Relaxed structures: Fm-3m Pb(111) on Pnma SrH2(001)

13 cells of Pb(111) on 6 of SrH2(001), with [13-4] along [100]; the film is strained by +4.9% and −0.1% in the plane and −2.6% along its normal. The learned potential PET-MAD placed the film on the substrate, for up to three pairs of terminations. DFT then relaxed up to 6 Å on each side of the interface, with the rest of the substrate held and the rest of the film rigid, and the same atoms of each slab alone.

The interface (H120Pb65Sr60), relaxed in r2SCAN+rVV10:
245
Lattice="0 12.638 0 -11.494 -6.319 0 0 0 44.8" pbc="T T F"
H -10.528 -0.212 7.278
H -6.697 -0.212 7.278
H -2.866 -0.212 7.278
H -10.528 6.107 7.278
H -6.697 6.107 7.278
H -2.866 6.107 7.278
H -8.62 -3.976 7.729
Sr -8.618 -1.571 7.673
Sr -4.787 -1.571 7.673
H -8.62 2.343 7.729
H -4.789 2.343 7.729
H -0.958 2.343 7.729
Sr -8.618 4.748 7.673
Sr -4.787 4.748 7.673
Sr -0.955 4.748 7.673
H -4.789 8.662 7.729
H -0.958 8.662 7.729
Sr -0.955 11.067 7.673
H -10.537 -2.305 8.912
H -6.705 -2.305 8.912
H -10.537 4.014 8.912
H -6.705 4.014 8.912
H -2.874 4.014 8.912
H -2.874 10.333 8.912
Sr -10.535 -4.71 9.066
Sr -10.535 1.609 9.066
Sr -6.704 1.609 9.066
Sr -2.872 1.609 9.066
Sr -6.704 7.928 9.066
Sr -2.872 7.928 9.066
H -8.623 -0.173 9.694
H -4.792 -0.173 9.694
H -0.961 -0.173 9.694
H -8.623 6.146 9.694
H -4.792 6.146 9.694
H -0.961 6.146 9.694
H -8.622 -3.318 10.696
H -8.622 3.001 10.696
H -4.791 3.001 10.696
H -0.96 3.001 10.696
H -4.791 9.32 10.696
H -0.96 9.32 10.696
Sr -10.536 -1.521 11.168
Sr -6.704 -1.521 11.168
Sr -2.873 -1.521 11.168
Sr -10.536 4.798 11.168
Sr -6.704 4.798 11.168
Sr -2.873 4.798 11.168
H -10.536 -5.394 11.442
H -10.536 0.925 11.442
H -6.705 0.925 11.442
H -2.873 0.925 11.442
H -6.705 7.244 11.442
H -2.873 7.244 11.442
H -8.62 -0.921 12.466
H -4.789 -0.921 12.466
H -8.62 5.398 12.466
H -4.789 5.398 12.466
H -0.958 5.398 12.466
H -0.958 11.717 12.466
Sr -8.62 1.513 12.768
Sr -4.789 1.513 12.768
Sr -0.958 1.513 12.768
Sr -8.62 7.832 12.768
Sr -4.789 7.832 12.768
Sr -0.958 7.832 12.768
H -10.536 -2.991 13.246
H -6.705 -2.991 13.246
H -10.536 3.328 13.246
H -6.705 3.328 13.246
H -2.874 3.328 13.246
H -2.874 9.647 13.246
H -10.536 0.169 14.293
H -6.705 0.169 14.293
H -2.874 0.169 14.293
H -10.536 6.488 14.293
H -6.705 6.488 14.293
H -2.874 6.488 14.293
Sr -8.62 -1.646 14.771
Sr -4.789 -1.646 14.771
Sr -8.62 4.673 14.771
Sr -4.789 4.673 14.771
Sr -0.958 4.673 14.771
Sr -0.958 10.992 14.771
H -8.62 -4.08 15.073
H -8.62 2.239 15.073
H -4.789 2.239 15.073
H -0.958 2.239 15.073
H -4.789 8.558 15.073
H -0.958 8.558 15.073
H -10.536 -2.239 16.11
H -6.705 -2.239 16.11
H -10.536 4.08 16.11
H -6.705 4.08 16.11
H -2.874 4.08 16.11
H -2.874 10.399 16.11
Sr -10.536 -4.673 16.412
Sr -10.536 1.646 16.412
Sr -6.705 1.646 16.412
Sr -2.874 1.646 16.412
Sr -6.705 7.965 16.412
Sr -2.874 7.965 16.412
H -8.62 -0.169 16.89
H -4.789 -0.169 16.89
H -0.958 -0.169 16.89
H -8.62 6.15 16.89
H -4.789 6.15 16.89
H -0.958 6.15 16.89
H -8.62 -3.328 17.937
H -8.62 2.991 17.937
H -4.789 2.991 17.937
H -0.958 2.991 17.937
H -4.789 9.31 17.937
H -0.958 9.31 17.937
Sr -10.536 -1.513 18.415
Sr -6.705 -1.513 18.415
Sr -2.874 -1.513 18.415
Sr -10.536 4.806 18.415
Sr -6.705 4.806 18.415
Sr -2.874 4.806 18.415
H -10.536 -5.398 18.717
H -10.536 0.921 18.717
H -6.705 0.921 18.717
H -2.874 0.921 18.717
H -6.705 7.24 18.717
H -2.874 7.24 18.717
H -4.791 -0.916 19.749
H -4.786 5.396 19.745
H -0.948 5.391 19.741
H -8.628 -0.932 19.763
H -8.622 5.382 19.76
H -0.956 11.707 19.753
Sr -8.625 1.519 20.043
Sr -4.792 1.524 20.032
Sr -0.96 1.506 20.02
Sr -8.609 7.83 20.03
Sr -4.787 7.837 20.047
Sr -0.958 7.832 20.042
H -6.694 -2.98 20.541
H -10.56 3.316 20.55
H -6.716 3.31 20.529
H -2.857 3.307 20.511
H -10.539 -3.02 20.55
H -2.858 9.669 20.577
H -2.85 0.145 21.518
H -10.554 0.204 21.53
H -6.746 0.179 21.504
H -10.536 6.488 21.487
H -6.713 6.522 21.473
H -2.819 6.504 21.469
Sr -8.625 -1.627 22.101
Sr -4.827 -1.599 22.072
Sr -8.606 4.704 22.11
Sr -4.777 4.692 22.073
Sr -0.949 4.659 22.053
Sr -0.955 11.019 22.077
H -8.566 -4.038 22.318
H -0.972 2.239 22.317
H -8.636 2.285 22.346
H -4.795 2.302 22.31
H -4.746 8.668 22.323
H -0.991 8.621 22.355
H -10.539 -2.306 23.389
H -6.68 4.041 23.445
H -2.848 4.026 23.404
H -10.554 4.072 23.411
Sr -10.503 -4.696 23.5
H -6.712 -2.284 23.52
Sr -6.707 1.619 23.564
Sr -2.904 1.602 23.564
Sr -10.561 1.665 23.587
Sr -2.877 7.847 23.564
Sr -6.63 7.9 23.57
H -4.764 6.437 23.719
H -2.958 10.394 23.68
H -4.788 0.115 23.774
H -8.68 0.088 23.99
H -0.899 0.059 23.968
H -0.935 6.315 23.979
H -8.584 6.448 23.97
Pb -3.38 -1.737 25.832
Pb -1.128 5.513 26.091
Pb -0.285 12.16 26.113
Pb -9.101 -0.187 26.224
Pb -8.216 6.473 26.343
Pb -6.773 -2.478 26.377
Pb -8.658 3.212 26.545
Pb -5.354 4.259 26.463
Pb -0.858 8.814 26.585
Pb -10.32 -3.393 26.669
Pb -5.733 0.807 26.72
Pb -4.265 7.529 26.678
Pb -2.318 2.065 26.843
Pb -10.709 3.851 29.032
Pb -11.476 0.38 29.13
Pb -3.501 5.627 29.128
Pb -6.402 8.083 29.12
Pb -2.779 9.187 29.128
Pb -8.808 -2.072 29.208
Pb -5.241 -1.225 29.163
Pb -1.826 -0.152 29.178
Pb -8.053 1.301 29.159
Pb -4.52 2.392 29.219
Pb -0.838 3.44 29.23
Pb -7.139 4.746 29.174
Pb -9.839 7.127 29.185
Pb -8.238 -4.118 31.94
Pb -10.89 -1.688 31.94
Pb -7.353 -0.715 31.94
Pb -3.817 0.257 31.94
Pb -0.28 1.229 31.94
Pb -10.006 1.715 31.94
Pb -6.469 2.687 31.94
Pb -2.933 3.659 31.94
Pb -9.122 5.117 31.94
Pb -5.585 6.09 31.94
Pb -2.049 7.062 31.94
Pb -4.701 9.492 31.94
Pb -1.164 10.464 31.94
Pb -10.251 -3.669 34.799
Pb -6.715 -2.697 34.799
Pb -3.178 -1.725 34.799
Pb -9.367 -0.267 34.799
Pb -5.831 0.706 34.799
Pb -2.294 1.678 34.799
Pb -8.483 3.136 34.799
Pb -4.947 4.108 34.799
Pb -1.41 5.08 34.799
Pb -11.136 5.566 34.799
Pb -7.599 6.538 34.799
Pb -4.062 7.511 34.799
Pb -0.526 8.483 34.799
Pb -8.732 -2.242 37.47
Pb -5.196 -1.27 37.47
Pb -1.659 -0.298 37.47
Pb -11.385 0.188 37.47
Pb -7.848 1.16 37.47
Pb -4.312 2.132 37.47
Pb -0.775 3.104 37.47
Pb -10.501 3.591 37.47
Pb -6.964 4.563 37.47
Pb -3.427 5.535 37.47
Pb -9.616 6.993 37.47
Pb -6.08 7.965 37.47
Pb -2.543 8.937 37.47

The strained slab of Fm-3m Pb(111) alone (Pb65), relaxed in r2SCAN+rVV10:
65
Lattice="0 12.638 0 -11.494 -6.319 0 0 0 25.6" pbc="T T F"
Pb -10.389 -3.446 7.355
Pb -6.853 -2.481 7.356
Pb -3.327 -1.502 7.354
Pb -9.516 -0.048 7.356
Pb -5.96 0.923 7.355
Pb -2.445 1.895 7.355
Pb -8.62 3.358 7.353
Pb -5.09 4.325 7.357
Pb -1.546 5.298 7.353
Pb -11.26 5.781 7.356
Pb -7.752 6.756 7.355
Pb -4.193 7.732 7.355
Pb -0.674 8.697 7.357
Pb -8.878 -2.032 9.959
Pb -5.346 -1.061 9.961
Pb -1.802 -0.092 9.955
Pb -7.995 1.37 9.954
Pb -4.46 2.343 9.963
Pb -0.927 3.311 9.956
Pb -10.649 3.794 9.959
Pb -7.111 4.773 9.96
Pb -3.574 5.746 9.957
Pb -0.039 6.714 9.961
Pb -9.767 7.207 9.962
Pb -6.228 8.17 9.956
Pb -2.692 9.152 9.96
Pb -8.19 -4.089 12.783
Pb -10.843 -1.659 12.783
Pb -7.306 -0.687 12.783
Pb -3.77 0.286 12.783
Pb -0.233 1.258 12.783
Pb -9.959 1.744 12.783
Pb -6.422 2.716 12.783
Pb -2.885 3.688 12.783
Pb -9.075 5.146 12.783
Pb -5.538 6.118 12.783
Pb -2.001 7.091 12.783
Pb -4.654 9.521 12.783
Pb -1.117 10.493 12.783
Pb -10.204 -3.64 15.642
Pb -6.668 -2.668 15.642
Pb -3.131 -1.696 15.642
Pb -9.32 -0.238 15.642
Pb -5.783 0.734 15.642
Pb -2.247 1.706 15.642
Pb -8.436 3.165 15.642
Pb -4.899 4.137 15.642
Pb -1.363 5.109 15.642
Pb -11.088 5.595 15.642
Pb -7.552 6.567 15.642
Pb -4.015 7.539 15.642
Pb -0.479 8.512 15.642
Pb -8.685 -2.214 18.313
Pb -5.149 -1.241 18.313
Pb -1.612 -0.269 18.313
Pb -11.338 0.217 18.313
Pb -7.801 1.189 18.313
Pb -4.264 2.161 18.313
Pb -0.728 3.133 18.313
Pb -10.453 3.619 18.313
Pb -6.917 4.591 18.313
Pb -3.38 5.564 18.313
Pb -9.569 7.022 18.313
Pb -6.033 7.994 18.313
Pb -2.496 8.966 18.313
